Relaxed surfaces of Y2TbAu2As4 (C2/m)

Miller indices refer to the conventional cell with roughly a = 7.3 Å, b = 4.2 Å, c = 13.5 Å, beta = 97.8°. A slab's termination, or an adsorbate's site, needn't be the most stable one. Unless it was free, the lattice is the bulk crystal's, which may come from another functional.

A (001) slab (4 As, 2 Au, 1 Tb and 2 Y atoms), relaxed in r2SCAN:
9
Lattice="4.2165 0 0 -2.1083 3.6668 0 0 0 26.5477" pbc="T T F"
Au 0 2.437 7.872
As 2.108 3.664 8.158
Y 2.108 1.219 9.95
As 0 2.443 11.62
Tb 0 0 13.274
As 2.108 1.224 14.927
Y 0 2.448 16.598
As 0 0.002 18.39
Au 2.108 1.229 18.675
